Relaxed structures: amorphous Si75H25 at 1.991 g/cm³

A learned potential made each cell by melting and quenching, and DFT then relaxed it at 0 K.

A cell of the glass, at a fixed density (30 H and 90 Si atoms), relaxed in r2SCAN+rVV10:
120
Lattice="12.8732 0 0 0 12.8732 0 0 0 12.8732" pbc="T T T"
H 2.465 6.289 0.007
Si 1.521 0.496 0.288
Si 11.794 3.96 0.375
Si 7.603 2.879 0.457
H 5.251 7.544 0.648
H 0.717 7.785 0.58
Si 0.454 11.27 0.599
H 4.783 0.844 0.865
Si 3.786 10.637 1.119
Si 10.529 0.863 1.19
Si 0.625 2.48 1.183
Si 7.072 4.999 1.229
Si 7.942 10.22 1.209
Si 3.635 0.072 1.45
H 7.425 1.886 1.568
Si 2.42 3.955 1.551
Si 8.997 6.093 1.58
H 4.96 9.901 1.647
Si 11.015 8.584 1.823
H 6.702 10.679 1.879
Si 11.584 10.806 2.024
Si 9.485 11.845 2.011
Si 1.78 10.114 2.149
H 1.52 8.65 2.164
Si 10.931 5.028 2.269
Si 8.792 8.307 2.429
Si 12.085 1.615 2.798
Si 12.26 6.84 2.76
Si 1.416 5.701 2.852
H 2.55 6.575 3.256
Si 3.623 3.176 3.444
H 6.857 3.941 3.584
H 6.198 11.493 3.623
Si 3.562 0.848 3.684
H 8.303 8.374 3.842
Si 0.271 10.881 3.777
Si 11.404 3.507 3.948
H 12.051 6.939 4.229
Si 9.133 11.838 4.33
Si 5.714 3.516 4.448
Si 12.831 0.207 4.467
H 8.478 2.811 4.574
H 10.985 8.778 4.564
H 9.13 10.366 4.616
Si 0.522 4.448 4.726
Si 6.853 12.227 4.746
H 3.874 6.756 4.849
Si 5.497 1.224 5.024
H 2.392 8.664 4.952
H 7.241 6.986 5.174
Si 12.15 9.388 5.248
Si 1.984 0.84 5.441
Si 9.634 3.263 5.408
H 5.535 9.491 5.445
Si 2.364 3.221 5.478
H 3.037 10.891 5.74
Si 10.865 12.705 5.692
Si 3.168 7.695 5.776
H 0.223 8.372 5.758
H 6.497 11.457 5.968
H 11.825 6.747 6.329
H 9.844 8.76 6.344
Si 5.632 4.678 6.504
Si 6.531 6.843 6.484
Si 12.764 5.626 6.632
Si 5.112 8.678 6.631
Si 2.592 11.833 6.82
Si 11.666 10.903 6.877
Si 9.971 1.53 6.958
Si 9.235 4.773 7.124
H 8.423 11.429 7.162
Si 3.403 4.469 7.297
Si 5.295 1.11 7.386
Si 1.945 6.502 7.379
Si 9.601 8.634 7.806
Si 7.663 1.447 7.888
Si 8.344 6.746 7.922
Si 0.851 10.709 7.926
Si 7.268 3.732 7.954
H 10.694 10.598 7.963
Si 11.315 4.54 8.163
Si 8.098 10.442 8.234
Si 4.404 12.047 8.31
Si 5.735 10.08 8.411
Si 11.591 2.305 8.647
Si 3.59 2.515 8.645
Si 1.072 8.399 8.696
Si 11.525 8.076 9.14
Si 1.161 2.197 9.307
H 1.974 5.227 9.653
Si 12.864 11.591 9.917
Si 10.981 5.947 9.971
Si 8.135 0.918 10.087
H 4.199 6.187 10.123
Si 6.897 4.346 10.194
Si 8.559 6.086 10.183
Si 8.494 11.506 10.25
Si 3.528 12.527 10.478
Si 10.309 1.747 10.57
Si 1.447 4.168 10.58
Si 5.527 9.497 10.693
Si 1.327 0.417 10.798
H 5.364 8.015 10.764
Si 2.059 8.707 10.827
Si 10.699 11.29 10.836
Si 4.333 1.917 10.932
Si 4.937 5.359 11.131
Si 11.156 9.022 11.229
Si 6.666 2.271 11.285
Si 12.596 5.405 11.587
Si 0.339 10.003 11.567
Si 3.62 10.383 11.609
Si 7.548 9.997 11.74
Si 8.055 7.723 11.813
Si 11.502 0.278 11.99
Si 3.303 3.803 12.065
Si 1.312 7.048 12.31
Si 9.89 2.701 12.677
Si 6.121 6.617 12.729
Si 10.184 7.541 12.761

A cell of the glass, at a fixed density (30 H and 90 Si atoms), relaxed in r2SCAN+rVV10:
120
Lattice="12.8732 0 0 0 12.8732 0 0 0 12.8732" pbc="T T T"
H 5.474 11.317 0.024
Si 8.462 10.291 0.175
Si 12.275 3.156 0.317
H 8.1 7.416 0.511
Si 10.745 9.822 0.475
Si 2.678 2.899 0.556
Si 3.208 0.568 0.947
Si 4.823 3.698 0.941
Si 11.973 5.459 0.92
Si 5.436 12.743 0.924
H 4.852 5.197 0.969
Si 11.199 12.005 1.049
Si 8.733 1.8 1.249
H 3.737 7.648 1.395
Si 0.985 6.838 1.503
Si 4.839 8.642 1.603
Si 8.035 5.473 1.942
Si 1.601 10.81 2.21
Si 10.284 6.305 2.264
Si 12.421 2.11 2.362
H 2.115 6.008 2.407
Si 10.967 8.55 2.394
Si 8.036 10.853 2.404
Si 9.45 12.758 2.422
Si 1.641 2.909 2.669
Si 12.729 12.605 2.689
Si 0.437 8.77 2.922
Si 8.546 3.344 2.978
Si 6.461 7.195 3.003
Si 5.893 11.685 2.954
Si 3.924 10.257 3.059
Si 4.95 2.973 3.201
Si 3.215 1.322 3.278
Si 1.885 4.933 3.651
Si 10.844 3.273 3.79
Si 9.351 9.466 3.79
Si 10.931 12.789 4.299
Si 10.728 5.539 4.404
H 0.794 5.586 4.407
Si 6.895 2.545 4.463
Si 3.945 4.593 4.611
Si 6.637 0.134 4.768
Si 4.947 6.717 4.798
Si 7.82 8.024 4.797
Si 3.661 8.786 4.891
H 11.906 6.195 5.045
Si 1.331 8.829 5.19
Si 10.159 10.924 5.363
Si 3.136 0.848 5.584
Si 10.915 1.885 5.623
Si 8.727 5.922 5.578
H 0.879 7.627 5.959
Si 8.079 11.64 6.015
Si 4.91 12.434 6.257
Si 3.55 3.043 6.445
Si 7.167 4.015 6.366
Si 6.928 9.62 6.502
Si 4.625 10.085 6.566
Si 0.805 10.584 6.82
Si 5.789 6.01 6.898
H 11.571 8.576 6.878
Si 9.291 3.007 7.008
Si 1.467 12.864 6.992
Si 12.793 1.763 7.1
Si 11.444 10.051 7.063
H 10.259 4.106 7.356
H 9.519 8.307 7.463
H 4.492 5.615 7.552
Si 1.59 3.359 7.738
H 1.089 4.764 7.738
Si 9.235 6.858 7.671
Si 5.518 2.829 7.846
Si 8.064 12.642 8.081
Si 5.861 0.523 8.154
H 10.334 6.301 8.51
H 3.84 7.745 8.473
Si 7.107 6.992 8.624
Si 3.669 9.227 8.587
Si 9.327 1.56 8.778
Si 6.998 9.326 8.929
Si 1.459 9.777 8.971
Si 11.642 1.369 9.097
Si 2.424 0.211 9.251
H 0.677 8.548 9.316
Si 10.771 10.473 9.267
Si 8.524 10.965 9.593
Si 2.376 2.524 9.838
H 9.225 4.288 9.847
H 6.849 6.115 9.802
Si 4.611 12.451 9.817
H 8.587 1.975 10.009
Si 4.664 3.413 10
H 11.111 9.224 10.01
H 11.984 2.47 10.057
H 4.444 4.893 10.111
Si 5.079 10.158 10.148
Si 11.959 12.24 10.233
Si 0.862 5.635 10.634
Si 1.284 11.54 10.607
H 8.686 7.836 11.092
H 4.751 0.253 11.157
Si 9.671 4.451 11.267
H 11.017 7.305 11.308
Si 11.545 5.929 11.547
Si 8.457 12.147 11.644
Si 1.237 3.519 11.691
H 6.376 8.061 11.803
Si 10.628 0.183 11.931
Si 6.13 3.059 11.947
H 6.841 5.957 11.895
H 2.211 8.364 11.928
Si 2.039 6.886 12.215
Si 7.792 8.264 12.202
H 11.553 9.355 12.185
H 3.435 6.37 12.329
Si 10.241 2.45 12.394
Si 7.66 4.85 12.464
Si 4.465 10.072 12.505
Si 7.091 1.003 12.621
Si 2.366 11.362 12.853

A cell of the glass, at a fixed density (30 H and 90 Si atoms), relaxed in r2SCAN+rVV10:
120
Lattice="12.8732 0 0 0 12.8732 0 0 0 12.8732" pbc="T T T"
Si 1.905 2.497 0.124
Si 0.973 6.503 0.086
Si 3.148 11.864 0.075
Si 8.8 11.816 0.247
Si 12.524 3.202 0.3
Si 5.821 3.743 0.375
Si 5.182 12.862 0.404
Si 6.673 7.53 0.651
Si 3.589 9.622 0.854
Si 9.239 9.61 0.893
Si 3.59 3.779 1.101
Si 4.449 7.176 1.086
Si 1.653 0.433 1.197
Si 6.007 9.683 1.312
Si 12.18 0.333 1.488
Si 11.466 9.43 1.512
Si 9.07 2.424 1.728
Si 10.032 6.046 2.026
Si 8.242 0.279 2.233
Si 11.417 2.452 2.207
Si 7.308 4.013 2.21
Si 7.785 6.369 2.406
Si 0.876 6.965 2.39
H 2.301 0.662 2.526
Si 5.897 0.308 2.597
H 3.452 3.876 2.581
H 10.382 4.709 2.586
Si 2.361 8.782 2.601
Si 11.357 11.378 2.742
Si 7.874 9.893 2.783
Si 11.562 7.528 2.876
H 3.429 11.415 2.903
H 5.508 1.706 2.961
Si 3.996 7.253 3.371
H 11.864 3.002 3.513
H 6.638 3.555 3.464
Si 9.233 11.635 3.673
Si 4.38 11.907 3.933
Si 2.203 6.049 4.132
Si 7.56 8.057 4.093
Si 1.345 9.744 4.373
H 3.664 0.112 4.685
Si 12.05 10.275 4.664
H 3.379 3.14 4.809
H 11.51 4.856 4.781
H 0.964 3.165 4.859
H 2.027 10.965 4.902
H 10.033 2.263 5.046
Si 5.445 8.116 4.976
Si 11.15 8.184 5.103
Si 2.186 3.941 5.199
H 12.142 1.119 5.324
H 7.51 5.47 5.382
Si 4.721 10.271 5.592
Si 1.681 7.803 5.667
Si 10.774 1.293 5.897
Si 8.988 8.119 5.929
Si 9.859 12.037 5.943
Si 11.589 4.99 6.267
H 5.519 3.941 6.507
Si 7.939 6.196 6.632
Si 12.576 7.125 6.697
H 5.533 0.187 6.779
H 8.896 3.324 6.823
H 12.404 3.842 6.769
Si 2.883 9.408 6.939
Si 11.89 10.96 6.858
H 1.973 12.487 6.88
Si 5.721 7.029 7.067
Si 5.868 11.643 7.128
H 10.894 1.799 7.287
Si 9.477 4.605 7.323
H 2.168 6.153 7.311
Si 2.521 4.692 7.385
Si 4.864 4.876 7.473
Si 1.291 11.306 7.499
Si 8.195 11.513 7.486
Si 8.87 9.293 8.008
Si 4.549 8.628 8.425
H 8.487 12.558 8.507
Si 11.132 9.522 8.614
H 12.389 1.516 8.997
H 4.613 1.02 9.112
Si 12.453 7.564 9.066
Si 5.046 10.817 9.183
H 10.559 2.69 9.409
Si 10.256 4.153 9.445
Si 1.551 4.423 9.51
H 7.763 2.312 9.625
Si 5.135 4.185 9.672
Si 12.258 5.314 9.845
Si 0.979 11.725 9.772
H 8.049 11.371 10.023
H 9.619 0.13 10.054
Si 4.302 2.066 10.133
Si 8.056 8.441 10.107
Si 0.27 1.024 10.192
H 7.513 0.097 10.416
Si 4.24 7.596 10.43
Si 3.38 5.47 10.535
Si 6.956 10.47 10.471
Si 11.761 10.816 10.485
Si 2.044 2.422 10.645
Si 3.097 11.265 10.639
Si 7.67 1.491 10.876
Si 6.443 7.161 11.21
Si 0.812 8.096 11.205
Si 6.648 4.857 11.303
Si 10.226 12.38 11.266
Si 8.96 4.433 11.385
Si 2.88 9.12 11.502
Si 9.66 8.256 11.86
Si 5.684 1.809 11.996
Si 11.619 1.203 12.115
Si 11.835 9.178 12.076
Si 12.153 5.221 12.155
Si 9.387 2.309 12.269
Si 10.054 6.066 12.595
Si 6.638 11.213 12.589
Si 3.088 5.678 12.825

A cell of the glass, at a fixed density (30 H and 90 Si atoms), relaxed in r2SCAN+rVV10:
120
Lattice="12.8732 0 0 0 12.8732 0 0 0 12.8732" pbc="T T T"
Si 5.904 2.188 0.145
Si 10.054 2.438 0.093
H 1.45 11.902 0.141
Si 4.667 5.482 0.172
Si 5.865 7.638 0.234
Si 11.123 11.449 0.21
Si 6.679 4.329 0.323
Si 4.305 11.015 0.385
Si 10.502 9.29 0.52
Si 1.317 8.433 0.633
H 1.44 9.91 0.674
Si 12.132 1.704 0.975
Si 6.565 11.348 0.955
Si 2.552 5.132 1.232
Si 12.12 7.885 1.479
H 2.597 0.638 1.615
Si 11.358 5.696 1.61
H 3.656 10.509 1.638
Si 9.211 6.613 1.746
Si 6.901 9.226 1.831
Si 9.115 1.39 1.995
Si 10.958 12.838 2.048
Si 2.553 7.237 2.187
Si 7.771 4.891 2.329
Si 9.101 8.869 2.292
Si 5.51 1.629 2.38
Si 7.188 0.076 2.592
Si 4.843 7.416 2.601
Si 3.24 1.373 2.743
Si 0.046 2.795 2.944
Si 2.258 3.492 2.872
H 5.963 2.758 3.233
Si 9.235 3.329 3.384
H 4.87 4.469 3.495
H 1.861 7.347 3.498
Si 11.416 4.459 3.557
Si 5.91 5.532 3.566
Si 12.053 8.351 3.767
Si 5.763 9.125 3.829
H 0.064 1.671 3.94
H 2.902 0.67 4.015
H 4.932 10.345 4.027
H 0.451 9.071 4.076
H 2.618 4.111 4.185
Si 10.179 9.693 4.222
Si 10.997 11.981 4.246
H 7.817 10.72 4.701
H 12.378 11.858 4.805
Si 7.556 12.189 4.819
Si 11.907 6.341 5.03
H 2.873 10.77 5.247
H 2.179 6.665 5.43
Si 8.629 2.677 5.533
Si 9.499 0.331 5.652
Si 6.766 8.275 5.742
H 4.546 12.562 5.726
H 5.335 3.024 5.754
Si 6.625 5.915 5.761
H 4.049 7.554 5.974
Si 9.052 8.759 6.091
H 12.745 9.572 6.162
Si 6.446 2.165 6.272
Si 0.994 6.708 6.338
Si 5.888 12.747 6.362
H 5.468 5.554 6.627
Si 10.159 6.668 6.561
Si 2.906 10.221 6.634
H 11.695 2.264 6.736
H 1.516 3.749 6.685
Si 8.586 4.869 6.684
Si 4.676 8.63 6.816
Si 0.904 9.004 7.087
H 12.722 12.156 7.107
Si 1.34 4.834 7.702
Si 9.679 12.311 7.861
H 4.504 4.143 7.969
H 2.646 2.119 8.101
H 3.834 6.368 8.141
Si 9.238 9.969 8.06
Si 11.362 2.457 8.187
H 10.625 9.533 8.425
Si 3.155 11.771 8.383
Si 11.947 11.917 8.383
Si 7.085 2.656 8.456
Si 3.482 4.918 8.723
Si 11.094 6.495 8.741
Si 5.467 12.096 8.701
Si 9.234 1.62 8.808
Si 2.105 0.95 8.868
Si 4.651 7.574 8.922
Si 12.255 4.482 8.953
Si 8.044 4.712 8.997
Si 0.109 9.942 9.124
Si 12.69 0.96 9.433
H 9.858 6.183 9.536
Si 6.809 6.689 9.472
Si 8.034 8.793 9.715
Si 5.802 1.303 9.816
Si 2.161 10.557 10.1
Si 12.028 8.113 10.2
Si 6.337 10.346 10.284
Si 3.096 8.448 10.465
Si 3.638 4.687 11.024
Si 9.456 1.206 11.095
Si 9.924 11.742 11.122
Si 2.46 1.205 11.171
Si 12.589 4.011 11.224
Si 4.349 2.452 11.303
Si 9.93 8.49 11.282
Si 1.19 7.431 11.403
Si 7.211 0.902 11.601
Si 0.25 1.766 11.668
Si 7.142 6.085 11.71
Si 4.798 9.256 11.81
Si 7.68 11.518 11.82
Si 1.552 5.183 11.972
Si 2.541 11.926 12.005
Si 9.329 6.469 12.254
Si 10.724 4.628 12.514
H 12.573 11.459 12.735

A cell of the glass, at a fixed density (30 H and 90 Si atoms), relaxed in r2SCAN+rVV10:
120
Lattice="12.8732 0 0 0 12.8732 0 0 0 12.8732" pbc="T T T"
Si 1.709 2.661 0.049
Si 8.22 3.703 0.139
Si 7.289 5.853 0.051
H 11.967 10.149 0.072
H 12.851 7.404 0.218
Si 7.642 9.567 0.15
Si 4.029 2.466 0.43
Si 4.69 0.195 0.48
Si 10.206 12.681 0.541
Si 3.832 9.072 0.763
H 1.117 10.102 0.86
Si 4.046 6.784 1.204
Si 11.592 10.999 1.229
Si 11.619 4.739 1.467
H 7.122 6.149 1.601
Si 12.736 6.806 1.577
Si 0.435 3.216 1.924
Si 0.45 12.437 2.045
Si 7.972 3.376 2.437
Si 7.801 9.614 2.443
Si 2.066 6.387 2.463
Si 9.992 0.57 2.734
Si 4.127 2.996 2.703
Si 5.879 6.344 2.703
Si 10.193 9.966 2.736
Si 5.698 12.87 2.708
Si 3.592 9.955 2.926
Si 12.231 1.411 3.048
Si 11.45 8.061 3.116
Si 7.789 1.2 3.174
Si 2.184 4.156 3.187
Si 9.967 4.507 3.15
Si 5.849 10.649 3.322
Si 2.308 11.956 3.421
Si 6.032 4.172 3.518
Si 7.557 7.652 3.667
Si 9.68 6.697 3.797
Si 3.909 0.934 3.916
Si 2.372 8.109 4.051
Si 10.145 11.658 4.287
Si 11.574 4.353 4.814
Si 0.105 8.665 4.803
Si 12.757 2.429 5.105
Si 0.931 11.046 5.117
H 9.836 6.703 5.282
Si 8.086 1.776 5.433
Si 1.973 3.4 5.374
H 9.572 2.022 5.47
Si 6.233 10.179 5.507
Si 6.9 3.78 5.703
Si 12.554 6.236 5.709
Si 8.363 11.119 5.66
Si 7.346 7.701 5.989
Si 11.744 11.719 5.978
Si 3.564 1.783 6.145
Si 3.077 7.213 6.099
Si 1.64 5.333 6.623
Si 11.525 9.422 6.613
H 9.597 5.041 6.728
Si 8.169 5.506 6.719
Si 9.132 9.185 6.727
H 11.636 6.631 6.829
Si 5.266 7.051 6.909
Si 7.716 0.055 6.963
Si 5.615 11.9 6.991
Si 5.269 3.058 7.202
Si 1.968 10.955 7.197
Si 12.021 2.594 7.343
H 10.726 3.328 7.432
Si 3.479 12.701 7.6
Si 11.44 0.331 7.805
Si 2.558 8.768 7.769
H 12.165 9.095 7.926
H 5.947 2.132 8.175
H 0.917 11.234 8.223
Si 5.117 5.145 8.257
Si 0.789 4.069 8.409
H 1.413 8.211 8.525
H 8.803 3.076 8.615
Si 9.246 0.138 8.726
Si 4.685 8.507 8.671
Si 6.094 10.377 8.654
H 12.375 12.681 8.843
Si 7.353 5.508 8.935
Si 8.239 9.499 8.863
H 1.824 3.202 9.054
H 3.983 5.397 9.195
H 0.141 4.886 9.473
Si 8.903 2.162 9.789
H 0.448 9.767 9.787
H 11.926 3.048 9.859
H 7.909 4.567 9.951
Si 7.669 7.557 10.02
Si 3.647 12.751 10.005
Si 9.33 11.12 10.119
H 10.74 10.65 10.275
H 4.076 1.266 10.353
H 4.115 3.369 10.357
H 1.11 7.523 10.573
Si 5.525 11.477 10.585
Si 5.437 7.792 10.738
H 11.626 12.412 10.817
Si 10.952 2.57 10.879
Si 0.575 8.857 10.95
Si 7.122 2.38 11.36
Si 5.044 3.591 11.498
H 10.326 5.449 11.509
H 12.084 8.665 11.501
H 1.371 3.428 11.682
Si 11.7 0.613 11.839
Si 6.61 0.138 11.955
Si 5.09 5.892 12.101
Si 5.488 9.668 12.139
Si 2.71 12.081 12.063
Si 8.595 7.63 12.155
Si 8.484 11.631 12.276
Si 10.429 4.238 12.381
H 10.052 7.495 12.44
Si 1.976 9.877 12.535
Si 0.945 0.492 12.816

A cell of the glass, at a fixed density (30 H and 90 Si atoms), relaxed in r2SCAN+rVV10:
120
Lattice="12.8732 0 0 0 12.8732 0 0 0 12.8732" pbc="T T T"
H 5.728 0.565 0.052
Si 3.24 9.311 0.053
Si 0.881 4.305 0.539
Si 12.274 10.893 0.5
Si 5.09 10.585 0.707
Si 2.934 1.27 0.889
Si 7.719 7.957 0.933
Si 2.313 6.125 1.015
Si 10.278 1.538 1.144
Si 10.1 10.507 1.372
Si 6.315 6.158 1.459
Si 0.518 7.626 1.495
Si 1.386 9.796 1.523
Si 4.548 2.833 1.594
Si 6.852 2.261 1.835
Si 9.763 4.845 1.792
Si 9.533 12.561 2.367
Si 4.191 6.298 2.46
Si 7.541 4.426 2.574
Si 9.102 8.765 2.648
Si 1.395 1.35 2.708
Si 0.296 3.445 2.653
H 3.038 12.625 2.74
H 0.44 0.199 2.76
Si 10.886 3.123 2.814
Si 5.804 11.274 2.806
Si 7.327 0.176 2.992
Si 10.225 6.75 3.014
Si 3.845 4.206 3.485
Si 12.339 7.515 3.578
H 10.419 12.759 3.556
Si 3.748 11.784 3.734
H 1.614 6.069 3.797
Si 4.186 8.198 3.807
H 12.075 8.977 3.788
Si 2.43 9.836 3.772
H 2.126 1.389 4.009
Si 1.659 4.627 4.206
Si 6.046 9.581 4.379
Si 7.043 4.22 4.901
Si 8.334 9.225 4.873
H 3.828 12.521 5.026
Si 10.22 3.346 5.051
Si 10.004 5.743 5.138
H 10.262 11.667 5.24
Si 7.566 0.153 5.34
Si 4.859 4.657 5.553
H 11.449 9.664 5.564
H 5.412 10.19 5.604
Si 8.222 2.354 5.729
Si 12.168 6.425 5.713
H 7.804 5.156 5.769
Si 4.467 7.041 5.803
H 11.38 2.975 5.926
H 6.224 0.053 5.992
Si 9.046 11.239 5.992
Si 1.674 9.947 6.105
Si 8.686 7.33 6.307
Si 0.982 4.961 6.489
H 2.261 11.251 6.533
Si 12.223 9.869 6.828
H 0.712 1.835 6.891
Si 6.426 7.384 7.017
H 8.259 2.503 7.205
Si 3.018 8.254 7.294
H 6.466 8.839 7.4
H 3.511 12.798 7.513
Si 12.185 7.729 7.687
Si 0.863 3.013 7.806
H 11.606 4.891 7.807
Si 4.834 4.116 7.875
H 6.058 11.397 7.877
H 9.413 4.151 7.952
Si 10.444 11.06 8.026
Si 1.451 6.678 8.179
H 10.694 12.518 8.231
Si 9.924 7.356 8.303
H 0.06 12.728 8.311
Si 10.348 5.113 8.582
Si 3.062 2.803 8.715
H 7.998 3.251 8.673
H 0.955 9.559 8.71
H 11.003 1.839 8.757
Si 5.284 6.313 8.819
Si 3.143 0.443 8.867
Si 6.779 3.79 9.301
Si 4.373 8.458 9.308
Si 6.383 11.411 9.336
Si 12.066 2.566 9.522
H 7.53 12.341 9.533
Si 0.996 12.544 9.458
Si 1.029 10.265 10.026
Si 6.585 9.204 10.071
Si 8.587 7.877 10.167
H 9.385 0.533 10.267
Si 7.032 5.915 10.301
Si 10.046 10.07 10.278
Si 4.381 12.07 10.406
Si 1.946 5.99 10.472
H 6 1.112 10.673
Si 11.077 4.364 10.66
Si 3.227 10 10.696
Si 2.951 3.81 10.788
Si 0.176 1.154 11.067
Si 6.43 2.454 11.147
Si 12.104 9.595 11.385
Si 12.786 5.597 11.64
Si 9.4 0.147 11.712
Si 5.578 5.915 12.143
Si 3.42 7.051 12.074
Si 1.708 2.479 12.2
Si 4.804 3.736 12.25
Si 8.845 10.836 12.216
Si 9.364 7.019 12.289
Si 9.395 4.572 12.35
Si 6.827 9.645 12.38
Si 11.801 7.513 12.53
Si 11.601 0.214 12.596
Si 8.255 2.37 12.727
Si 4.475 12.645 12.691
